Relaxed structures from a DFT study of a Ga dangling bond (backed by two As and one O) near the interface of Al2O3 on cation-terminated In0.5Ga0.5As(001)

They can include metastable forms and reference structures, such as a clean host or a free molecule. Learned potentials proposed many of the starting structures, and made any amorphous part.

A reaction's end (Al58As48FGa28H3In28O98), relaxed in HSE06:
264
Lattice="11.849 0 0 0 11.7451 0 0.4268 0.5867 31.418" pbc="T T T"
In 6.543 5.637 0.013
In 0.479 0.11 0.052
Ga 9.091 3.13 0.112
O 7.911 10.601 0.106
Ga 2.576 3.44 0.347
In 11.43 6.597 0.269
In 6.191 0.106 0.446
Ga 2.94 9.185 0.841
Ga 8.993 9.283 0.832
As 4.418 4.761 1.55
As 7.731 1.777 1.726
As 10.271 4.716 1.674
As 1.683 1.675 1.824
As 1.569 7.478 1.814
As 7.551 7.47 1.752
As 10.588 10.767 1.89
As 4.471 10.65 1.983
In 0.059 3.229 3.145
In 5.978 3.248 3.079
Ga 3.119 6.108 3.204
Ga 9.094 0.365 3.262
Ga 8.909 6.082 3.255
In 6.025 8.984 3.28
In 0.119 9.109 3.32
Ga 3.055 0.356 3.385
As 1.711 4.647 4.643
As 7.671 10.543 4.634
As 4.498 1.808 4.723
As 7.545 4.635 4.703
As 4.376 7.607 4.736
As 10.331 7.579 4.684
As 10.367 1.838 4.755
As 1.719 10.558 4.785
In 6.07 0.25 6.135
In 0.122 6.134 6.13
Ga 8.989 9.079 6.143
In 0.094 0.309 6.189
Ga 3.071 3.228 6.164
Ga 8.953 3.236 6.197
In 6.008 6.145 6.178
Ga 3.061 9.093 6.23
As 1.708 1.766 7.645
As 4.418 4.684 7.649
As 10.357 4.694 7.63
As 1.678 7.61 7.648
As 7.61 7.634 7.628
As 4.457 10.566 7.644
As 10.344 10.552 7.622
As 7.615 1.734 7.652
Ga 3.072 0.286 9.098
Ga 8.99 0.266 9.106
In 6.019 3.214 9.11
In 11.939 3.216 9.112
Ga 3.054 6.147 9.101
Ga 8.993 6.168 9.082
In 6.021 9.086 9.123
In 11.922 9.084 9.102
As 1.671 10.566 10.548
As 10.36 1.728 10.583
As 4.426 1.752 10.578
As 1.669 4.714 10.571
As 7.627 4.707 10.555
As 4.433 7.586 10.577
As 10.353 7.6 10.585
As 7.623 10.549 10.581
In 6.059 0.313 12.037
Ga 3.039 3.24 12.002
Ga 8.998 3.24 12.012
Ga 3.014 9.055 11.973
Ga 8.97 9.053 12.036
In 11.948 0.264 12.077
In 6.055 6.154 12.077
In 11.948 6.158 12.093
As 4.406 10.52 13.364
As 1.661 1.83 13.49
As 7.634 1.825 13.496
As 4.424 4.668 13.489
As 10.368 4.656 13.548
As 10.326 10.5 13.502
As 7.655 7.6 13.581
As 1.672 7.662 13.556
Ga 3.081 0.284 14.759
Ga 8.997 0.304 14.894
Ga 3.062 6.134 14.935
In 5.992 9.151 14.898
In 5.975 3.208 15.009
In 11.937 3.234 15.102
Ga 9.024 6.079 15.066
In 11.816 9.013 15.068
As 1.609 10.719 16.222
As 4.513 1.487 16.338
As 7.465 10.771 16.311
As 4.507 7.577 16.381
As 10.373 1.608 16.492
As 7.644 4.559 16.526
As 1.772 4.721 16.489
As 10.396 7.45 16.676
Ga 2.904 9.064 17.415
Ga 8.766 9.115 17.499
Ga 3.077 2.922 17.635
In 6.418 6.455 17.799
In 0.418 0.513 18.013
Ga 8.87 2.832 18.007
O 1.534 8.013 18.159
In 6.097 0.4 18.278
In 0.505 6.201 18.303
O 7.386 8.168 18.388
O 1.625 2.138 18.584
O 7.851 1.504 18.928
O 4.344 3.343 18.948
H 9.636 3.726 19.024
O 2.84 10.024 19.093
O 8.769 10.163 19.119
O 3.384 6.027 19.519
O 4.363 0.709 19.597
Al 1.377 8.994 19.596
O 5.752 10.264 19.67
O 0.738 4.636 19.76
Al 4.591 4.846 19.795
O 6.079 5.84 19.786
Al 7.24 9.303 19.756
O 11.534 9.353 19.85
O 11.66 11.78 19.932
Al 1.173 2.97 20.07
Al 10.212 10.646 20.127
Al 4.067 10.798 20.144
O 11.812 6.968 20.464
Al 4.403 2.256 20.575
Al 8.037 1.484 20.749
O 11.491 2.51 20.816
O 6.301 2.217 20.901
Al 3.12 6.818 21.002
O 2.294 8.327 20.951
O 9.597 0.495 21.113
O 2.624 2.94 21.086
Al 0.48 5.523 21.244
O 7.219 8.214 21.19
Al 11.036 8.348 21.336
O 4.778 4.029 21.378
Al 6.224 6.717 21.356
O 9.616 9.54 21.404
O 8.596 3.103 21.497
Al 11.447 0.851 21.621
O 3.219 10.629 21.795
Al 10.323 3.29 21.937
Al 6.739 3.692 21.91
O 7.373 11.939 21.92
O 2.143 5.667 21.991
O 4.578 6.931 21.983
O 4.337 1.203 22.166
O 10.984 4.914 22.229
O 1.274 0.929 22.375
Al 3.093 4.088 22.432
O 6.958 5.442 22.351
O 9.923 7.394 22.463
Al 8.522 8.555 22.487
O 0.368 9.049 22.523
Al 2.184 9.258 22.468
Al 6.016 1.097 22.609
Al 9.009 11.495 22.799
Al 2.9 12.12 22.803
O 10.894 11.438 23.012
O 11.035 2.321 23.243
O 6.555 2.698 23.357
Al 10.305 6.036 23.486
O 1.631 3.748 23.601
O 2.912 8.103 23.625
O 4.181 4.759 23.692
O 8.575 9.963 23.657
Al 1.061 2.063 23.778
Al 3.835 6.565 23.798
O 7.629 7.69 23.825
Al 11.832 10.223 23.808
O 8.869 1.163 23.947
Al 7.307 5.99 24.037
O 1.815 10.327 24.061
O 8.978 5.182 24.239
O 2.821 1.287 24.345
O 6.2 0.463 24.376
O 11.777 6.363 24.433
Al 7.365 1.773 24.596
Al 1.207 5.112 24.715
O 5.302 6.813 24.735
Al 10.334 1.684 24.897
Al 8.198 8.942 25.087
Al 2.423 8.975 25.086
O 12.111 1.455 25.222
Al 5.064 4.664 25.234
O 6.824 4.788 25.238
O 2.652 5.943 25.242
O 11.046 9.556 25.23
O 6.376 9.55 25.395
O 9.495 7.565 25.547
Al 8.558 4.144 25.712
Al 11.423 7.771 25.698
O 10.259 3.361 25.779
Al 3.713 1.468 25.869
Al 5.418 8.162 25.896
Al 6.101 11.232 25.859
O 4.648 3.032 25.955
O 7.86 2.52 26.056
O 1.267 8.312 26.203
O 3.747 8.762 26.206
O 9.772 0.502 26.271
O 1.05 4.315 26.296
O 4.601 11.825 26.54
O 8.616 9.701 26.681
Al 10.307 10.508 26.691
Al 0.749 1.052 26.828
O 4.551 5.363 26.895
Al 2.634 5.116 27.001
O 11.157 6.572 27.046
Al 9.394 6.651 27.048
O 2.405 1.489 27.102
Al 11.441 3.671 27.082
O 6.595 7.465 27.075
O 12.112 11.179 27.054
O 6.965 12.064 27.208
O 8.74 5.043 27.256
Al 8.484 1.282 27.365
Al 2.62 8.1 27.586
Al 4.866 3.67 27.713
O 11.569 2.075 27.863
O 1.938 6.458 27.974
Al 7.654 8.835 28.021
Al 5.619 6.33 28.117
O 3.112 3.813 28.176
O 10.841 9.458 28.206
Al 12.127 6.21 28.44
O 4.185 7.56 28.389
O 6.083 9.69 28.427
Al 5.433 12.132 28.358
O 4.911 2.114 28.483
O 8.809 2.669 28.53
O 6.28 4.613 28.462
O 8.884 7.465 28.458
Al 12.229 10.422 28.609
Al 3.074 1.963 28.728
Al 8.024 4.218 28.727
O 11.767 4.499 28.674
O 1.977 9.534 28.675
O 9.252 12.057 28.815
O 3.721 11.914 29.127
Al 10.576 1.413 29.22
Al 5.21 8.559 29.415
Al 10.011 8.475 29.45
O 8.458 9.5 29.503
O 6.182 7.098 29.749
O 11.457 7.186 29.676
Al 3.045 10.481 29.744
O 11.774 11.781 29.71
Al 8.084 11.154 29.77
O 6.527 12.005 29.831
O 1.734 2.156 29.913
Al 0.63 3.544 30.019
O 8.346 4.759 30.44
O 10.892 2.682 30.56
H 3.906 3.482 30.557
O 4.192 9.381 30.562
H 5.072 3.125 30.792
F 5.978 2.908 31.093
O 1.418 4.695 31.082
O 10.464 8.799 31.174
O 2.168 10.796 31.233

A reaction's end (Al58As48FGa28H3In28O98), relaxed in HSE06:
264
Lattice="11.849 0 0 0 11.7451 0 0.4268 0.5867 31.418" pbc="T T T"
In 0.462 0.096 0.027
Ga 9.069 3.116 0.092
O 7.824 10.557 0.116
In 11.396 6.606 0.284
In 6.101 0.056 0.423
Ga 2.55 3.267 0.404
Ga 2.904 9.16 0.822
Ga 8.928 9.247 0.825
As 4.392 4.651 1.486
As 7.631 1.776 1.652
As 10.245 4.69 1.661
As 7.5 7.425 1.747
As 1.524 7.476 1.827
As 1.593 1.587 1.898
As 10.53 10.745 1.859
As 4.421 10.61 1.996
In 5.93 3.215 3.091
Ga 3.07 6.037 3.149
Ga 9.007 0.329 3.211
In 11.843 3.2 3.164
Ga 8.873 6.049 3.243
In 5.982 8.941 3.278
In 0.059 9.109 3.322
Ga 3.012 0.301 3.417
As 1.671 4.611 4.633
As 7.621 10.511 4.623
As 4.459 1.77 4.731
As 10.282 1.794 4.732
As 7.509 4.604 4.695
As 4.324 7.541 4.703
As 10.29 7.551 4.675
As 1.671 10.516 4.807
In 6.035 0.217 6.141
In 0.087 6.11 6.119
Ga 8.951 9.053 6.135
In 11.886 0.289 6.177
Ga 3.034 3.2 6.163
Ga 8.906 3.202 6.196
In 5.969 6.116 6.167
Ga 3.022 9.034 6.221
As 1.663 1.739 7.634
As 4.385 4.656 7.646
As 10.323 4.664 7.617
As 7.572 7.608 7.617
As 4.418 10.523 7.632
As 10.305 10.525 7.618
As 7.577 1.704 7.656
As 1.642 7.573 7.651
Ga 8.961 0.243 9.108
Ga 3.037 0.256 9.083
In 5.988 3.193 9.113
In 11.908 3.198 9.11
Ga 3.027 6.12 9.104
Ga 8.965 6.145 9.072
In 5.992 9.063 9.122
In 11.893 9.064 9.098
As 1.645 10.545 10.545
As 4.394 1.724 10.568
As 10.335 1.707 10.581
As 1.643 4.691 10.572
As 7.602 4.688 10.551
As 4.408 7.563 10.576
As 10.327 7.577 10.578
As 7.596 10.526 10.581
In 6.037 0.3 12.035
Ga 3.019 3.219 11.999
Ga 8.979 3.226 12.011
Ga 2.996 9.039 11.972
Ga 8.951 9.035 12.033
In 11.93 0.251 12.077
In 6.037 6.139 12.078
In 11.928 6.144 12.093
As 4.388 10.507 13.364
As 1.644 1.815 13.491
As 7.617 1.812 13.494
As 4.408 4.65 13.486
As 10.352 4.641 13.548
As 10.31 10.485 13.499
As 1.656 7.649 13.554
As 7.64 7.586 13.58
Ga 3.071 0.276 14.762
Ga 8.988 0.295 14.893
Ga 3.052 6.124 14.934
In 5.987 9.149 14.897
In 5.964 3.2 15.012
In 11.929 3.227 15.106
Ga 9.016 6.071 15.068
In 11.808 9.008 15.069
As 1.599 10.714 16.224
As 4.508 1.477 16.342
As 7.459 10.769 16.313
As 4.505 7.57 16.375
As 10.37 1.596 16.494
As 7.635 4.555 16.527
As 1.767 4.716 16.491
As 10.391 7.444 16.677
Ga 2.911 9.065 17.41
Ga 8.771 9.119 17.502
Ga 3.081 2.922 17.64
In 6.421 6.463 17.798
In 0.424 0.515 18.024
Ga 8.873 2.831 18.006
O 1.54 8.015 18.156
In 6.102 0.405 18.289
In 0.509 6.206 18.307
O 7.388 8.176 18.39
O 1.629 2.141 18.589
O 7.859 1.506 18.934
O 4.352 3.346 18.947
H 9.646 3.728 19.015
O 2.853 10.03 19.087
O 8.782 10.17 19.12
O 3.397 6.032 19.513
O 4.371 0.718 19.607
Al 1.388 9.002 19.589
O 5.764 10.275 19.674
O 0.745 4.641 19.761
Al 4.603 4.849 19.793
O 6.09 5.846 19.783
Al 7.252 9.312 19.759
O 11.546 9.362 19.843
O 11.683 11.788 19.949
Al 1.183 2.977 20.078
Al 10.227 10.657 20.134
Al 4.075 10.805 20.148
O 11.823 6.974 20.461
Al 4.409 2.262 20.587
Al 8.052 1.491 20.756
O 11.506 2.517 20.831
O 6.312 2.221 20.907
O 2.307 8.335 20.942
Al 3.133 6.825 20.994
O 9.614 0.502 21.118
O 2.635 2.953 21.089
Al 0.492 5.53 21.245
O 7.236 8.221 21.19
Al 11.053 8.356 21.334
O 4.792 4.036 21.375
Al 6.237 6.726 21.351
O 9.634 9.543 21.401
O 8.613 3.109 21.501
Al 11.472 0.863 21.641
O 3.237 10.639 21.797
Al 6.753 3.701 21.911
O 7.389 11.951 21.928
Al 10.34 3.295 21.957
O 2.156 5.676 21.985
O 4.592 6.948 21.973
O 4.343 1.215 22.185
O 11.002 4.922 22.237
O 6.974 5.453 22.346
O 1.298 0.942 22.404
Al 3.104 4.101 22.435
O 9.947 7.404 22.468
Al 8.543 8.563 22.487
O 0.387 9.062 22.518
Al 2.201 9.268 22.456
Al 6.027 1.111 22.612
Al 9.026 11.512 22.808
Al 2.917 12.117 22.846
O 10.912 11.45 23.018
O 11.062 2.328 23.261
O 6.574 2.711 23.359
Al 10.329 6.048 23.495
O 1.657 3.762 23.617
O 2.923 8.116 23.616
O 4.198 4.787 23.678
O 8.599 9.973 23.655
Al 1.097 2.073 23.812
Al 3.851 6.584 23.792
O 7.652 7.7 23.825
Al 11.855 10.235 23.805
O 8.895 1.178 23.955
Al 7.328 5.999 24.031
O 1.841 10.35 24.047
O 8.996 5.19 24.234
O 6.221 0.474 24.369
O 2.837 1.292 24.392
O 11.804 6.37 24.442
Al 7.385 1.784 24.594
Al 1.238 5.122 24.736
O 5.32 6.83 24.727
Al 10.364 1.701 24.918
Al 2.448 9 25.073
Al 8.222 8.953 25.085
Al 5.072 4.696 25.226
O 6.839 4.807 25.235
O 11.077 9.573 25.231
O 12.144 1.501 25.269
O 2.682 5.959 25.252
O 6.402 9.561 25.388
O 9.528 7.573 25.537
Al 8.575 4.157 25.706
Al 11.452 7.786 25.698
O 10.278 3.384 25.783
Al 6.11 11.241 25.841
Al 3.721 1.501 25.936
O 4.631 3.082 25.94
Al 5.441 8.177 25.887
O 7.874 2.535 26.054
O 1.297 8.333 26.194
O 3.774 8.793 26.184
O 9.791 0.515 26.278
O 1.083 4.333 26.325
O 4.611 11.817 26.536
O 8.65 9.707 26.677
Al 10.338 10.527 26.687
Al 0.811 1.094 26.879
O 4.58 5.397 26.893
Al 2.673 5.131 27.029
Al 9.423 6.665 27.042
Al 11.46 3.686 27.089
O 11.186 6.592 27.05
O 6.626 7.492 27.067
O 12.142 11.216 27.058
O 2.454 1.544 27.2
O 8.764 5.059 27.247
O 6.989 12.055 27.183
Al 8.49 1.289 27.358
Al 2.646 8.131 27.565
Al 4.902 3.699 27.705
O 11.57 2.096 27.88
O 1.967 6.489 27.981
Al 7.686 8.85 28.014
Al 5.649 6.355 28.103
O 3.176 3.874 28.249
O 10.878 9.461 28.193
Al 5.453 12.148 28.323
O 4.989 2.114 28.364
Al 12.156 6.226 28.443
O 4.223 7.606 28.352
O 8.819 2.678 28.521
O 6.31 4.644 28.452
O 8.909 7.473 28.455
O 6.13 9.716 28.454
Al 0.407 10.436 28.599
Al 8.04 4.228 28.703
O 11.777 4.519 28.688
O 2.017 9.57 28.654
O 9.239 12.066 28.819
Al 3.191 2.045 28.898
Al 10.567 1.412 29.213
O 3.789 11.953 29.18
Al 10.036 8.486 29.44
Al 5.232 8.582 29.413
O 8.498 9.517 29.492
O 6.19 7.112 29.743
O 11.493 7.208 29.681
Al 3.077 10.515 29.736
O 11.74 11.761 29.711
Al 8.071 11.158 29.763
O 6.541 12.061 29.808
O 1.666 2.108 29.903
Al 0.61 3.514 30.011
H 3.173 6.631 30.227
O 8.317 4.74 30.434
O 10.86 2.677 30.561
O 4.209 9.4 30.562
F 4.018 2.837 30.652
H 3.177 6.711 30.968
O 1.456 4.587 31.102
O 10.429 8.772 31.186
O 2.155 10.785 31.21
In 6.939 6.191 31.41

A reaction's end (Al58As48FGa28HIn28O98), relaxed in HSE06:
262
Lattice="11.849 0 0 0 11.7451 0 0.4268 0.5867 31.418" pbc="T T T"
In 0.471 0.105 0.031
Ga 9.076 3.12 0.088
O 7.835 10.567 0.119
In 11.402 6.605 0.273
In 6.106 0.061 0.422
Ga 2.564 3.293 0.387
Ga 2.911 9.166 0.83
Ga 8.94 9.256 0.825
As 4.393 4.683 1.466
As 7.636 1.784 1.647
As 10.25 4.697 1.658
As 7.512 7.437 1.751
As 1.535 7.468 1.809
As 1.604 1.611 1.886
As 10.539 10.755 1.86
As 4.427 10.62 1.998
In 5.927 3.23 3.071
Ga 3.076 6.045 3.147
Ga 9.012 0.337 3.209
In 11.85 3.209 3.163
Ga 8.881 6.056 3.244
In 5.987 8.949 3.279
In 0.071 9.105 3.307
Ga 3.016 0.317 3.41
As 1.677 4.62 4.631
As 7.627 10.519 4.622
As 4.465 1.785 4.722
As 10.287 1.803 4.729
As 7.509 4.61 4.687
As 4.329 7.549 4.701
As 10.299 7.559 4.672
As 1.676 10.523 4.795
In 6.039 0.228 6.135
In 0.093 6.118 6.119
Ga 8.958 9.061 6.132
In 11.891 0.293 6.17
Ga 3.039 3.208 6.16
Ga 8.909 3.21 6.19
In 5.974 6.122 6.164
Ga 3.026 9.045 6.215
As 1.668 1.745 7.628
As 4.389 4.664 7.644
As 10.326 4.671 7.613
As 1.648 7.583 7.648
As 7.578 7.615 7.613
As 4.423 10.533 7.626
As 10.31 10.532 7.616
As 7.581 1.712 7.653
Ga 8.964 0.25 9.105
Ga 3.041 0.263 9.08
In 5.992 3.2 9.111
In 11.912 3.203 9.105
Ga 3.031 6.128 9.102
Ga 8.968 6.152 9.069
In 5.996 9.07 9.117
In 11.897 9.071 9.097
As 7.606 4.694 10.55
As 1.649 10.552 10.543
As 4.397 1.731 10.566
As 10.338 1.714 10.578
As 1.646 4.697 10.568
As 4.413 7.57 10.573
As 10.33 7.584 10.576
As 7.599 10.533 10.578
In 6.04 0.305 12.033
Ga 3.021 3.225 11.997
Ga 8.982 3.232 12.01
Ga 3 9.045 11.971
Ga 8.954 9.041 12.032
In 11.933 0.257 12.075
In 6.041 6.146 12.076
In 11.931 6.149 12.09
As 4.391 10.512 13.364
As 1.647 1.821 13.49
As 7.62 1.816 13.493
As 10.355 4.646 13.547
As 4.411 4.655 13.484
As 10.313 10.49 13.498
As 7.643 7.592 13.579
As 1.659 7.654 13.553
Ga 3.073 0.281 14.762
Ga 8.99 0.3 14.893
Ga 3.055 6.129 14.933
In 5.99 9.153 14.897
In 5.967 3.204 15.011
In 11.932 3.231 15.105
Ga 9.019 6.076 15.068
In 11.811 9.012 15.069
As 1.603 10.717 16.226
As 4.511 1.481 16.342
As 7.463 10.772 16.314
As 4.506 7.575 16.375
As 10.373 1.6 16.493
As 7.638 4.558 16.527
As 1.77 4.719 16.49
As 10.395 7.447 16.678
Ga 2.912 9.068 17.414
Ga 8.774 9.121 17.502
Ga 3.083 2.924 17.64
In 6.423 6.465 17.798
In 0.425 0.518 18.024
Ga 8.875 2.833 18.007
O 1.544 8.018 18.161
In 6.105 0.406 18.291
In 0.515 6.207 18.31
O 7.391 8.178 18.39
O 1.631 2.144 18.589
O 7.862 1.506 18.934
O 4.354 3.347 18.948
H 9.646 3.731 19.017
O 2.855 10.031 19.092
O 8.786 10.17 19.122
O 3.397 6.032 19.515
O 4.374 0.718 19.608
Al 1.392 9.003 19.596
O 5.767 10.276 19.676
O 0.746 4.641 19.763
Al 4.604 4.85 19.794
O 6.09 5.848 19.783
Al 7.254 9.313 19.76
O 11.55 9.363 19.849
O 11.685 11.789 19.948
Al 1.186 2.978 20.078
Al 10.23 10.657 20.136
Al 4.078 10.806 20.152
O 11.828 6.976 20.465
Al 4.412 2.264 20.588
Al 8.056 1.49 20.757
O 11.51 2.517 20.833
O 6.315 2.221 20.907
O 2.311 8.337 20.949
Al 3.135 6.825 20.997
O 9.617 0.502 21.12
O 2.637 2.952 21.09
Al 0.494 5.53 21.248
O 7.238 8.221 21.191
Al 11.056 8.357 21.339
O 4.795 4.036 21.375
Al 6.239 6.726 21.352
O 9.636 9.544 21.405
O 8.616 3.109 21.502
Al 11.475 0.862 21.643
O 3.24 10.64 21.804
Al 6.756 3.701 21.912
O 7.393 11.95 21.928
Al 10.343 3.294 21.958
O 2.158 5.676 21.988
O 4.594 6.947 21.975
O 4.346 1.217 22.185
O 11.003 4.922 22.239
O 6.975 5.452 22.347
O 1.301 0.941 22.406
Al 3.106 4.1 22.436
O 9.948 7.404 22.47
Al 8.544 8.562 22.488
O 0.39 9.061 22.524
Al 2.206 9.268 22.465
Al 6.031 1.11 22.613
Al 9.029 11.51 22.809
Al 2.922 12.12 22.846
O 10.916 11.448 23.02
O 11.064 2.326 23.262
O 6.578 2.709 23.359
Al 10.329 6.047 23.497
O 1.657 3.76 23.617
O 2.93 8.116 23.624
O 4.2 4.783 23.679
O 8.599 9.973 23.657
Al 1.098 2.072 23.814
Al 3.851 6.58 23.794
O 7.652 7.699 23.825
Al 11.858 10.234 23.811
O 8.897 1.175 23.956
Al 7.326 5.999 24.033
O 1.843 10.344 24.058
O 8.995 5.19 24.235
O 6.224 0.472 24.37
O 2.839 1.291 24.394
O 11.804 6.369 24.444
Al 7.388 1.781 24.595
Al 1.238 5.121 24.737
O 5.323 6.825 24.726
Al 10.365 1.699 24.919
Al 2.449 8.991 25.086
Al 8.223 8.952 25.086
Al 5.072 4.694 25.229
O 6.838 4.804 25.236
O 11.075 9.572 25.235
O 12.145 1.498 25.269
O 2.683 5.956 25.252
O 6.4 9.557 25.388
O 9.524 7.574 25.539
Al 8.573 4.156 25.707
Al 11.451 7.785 25.701
O 10.277 3.382 25.785
Al 6.114 11.238 25.842
Al 3.725 1.497 25.939
O 4.634 3.08 25.942
Al 5.441 8.172 25.886
O 7.874 2.534 26.055
O 1.294 8.33 26.204
O 3.774 8.773 26.202
O 9.791 0.515 26.28
O 1.084 4.329 26.324
O 4.613 11.811 26.535
O 8.645 9.707 26.679
Al 10.335 10.526 26.69
Al 0.813 1.09 26.879
O 4.577 5.396 26.896
Al 2.672 5.126 27.032
Al 9.418 6.666 27.044
Al 11.46 3.683 27.087
O 11.181 6.589 27.05
O 6.611 7.491 27.078
O 12.142 11.214 27.06
O 2.456 1.537 27.201
O 8.759 5.06 27.248
O 6.993 12.052 27.186
Al 8.491 1.292 27.363
Al 2.645 8.119 27.585
Al 4.903 3.694 27.707
O 11.574 2.094 27.879
O 1.96 6.479 27.982
Al 7.675 8.851 28.017
Al 5.634 6.353 28.118
O 3.176 3.866 28.247
O 10.872 9.465 28.196
Al 5.455 12.137 28.325
O 4.991 2.106 28.362
Al 12.151 6.224 28.442
O 4.206 7.587 28.393
O 8.811 2.681 28.524
O 6.303 4.644 28.462
O 8.902 7.476 28.455
O 6.114 9.717 28.453
Al 0.407 10.434 28.602
Al 8.035 4.232 28.705
O 11.772 4.518 28.685
O 2.013 9.566 28.665
O 9.247 12.071 28.824
Al 3.194 2.04 28.896
Al 10.581 1.411 29.218
O 3.79 11.947 29.184
Al 10.03 8.488 29.439
Al 5.228 8.58 29.421
O 8.489 9.52 29.494
O 6.2 7.12 29.748
O 11.483 7.206 29.676
Al 3.075 10.512 29.743
O 11.75 11.763 29.715
Al 8.079 11.164 29.768
O 6.545 12.059 29.81
O 1.673 2.116 29.908
Al 0.623 3.527 30.007
O 8.323 4.748 30.433
O 10.872 2.684 30.561
O 4.203 9.393 30.571
F 4.03 2.844 30.652
O 1.483 4.625 31.068
O 10.432 8.777 31.183
O 2.16 10.791 31.22
In 6.961 6.207 31.411
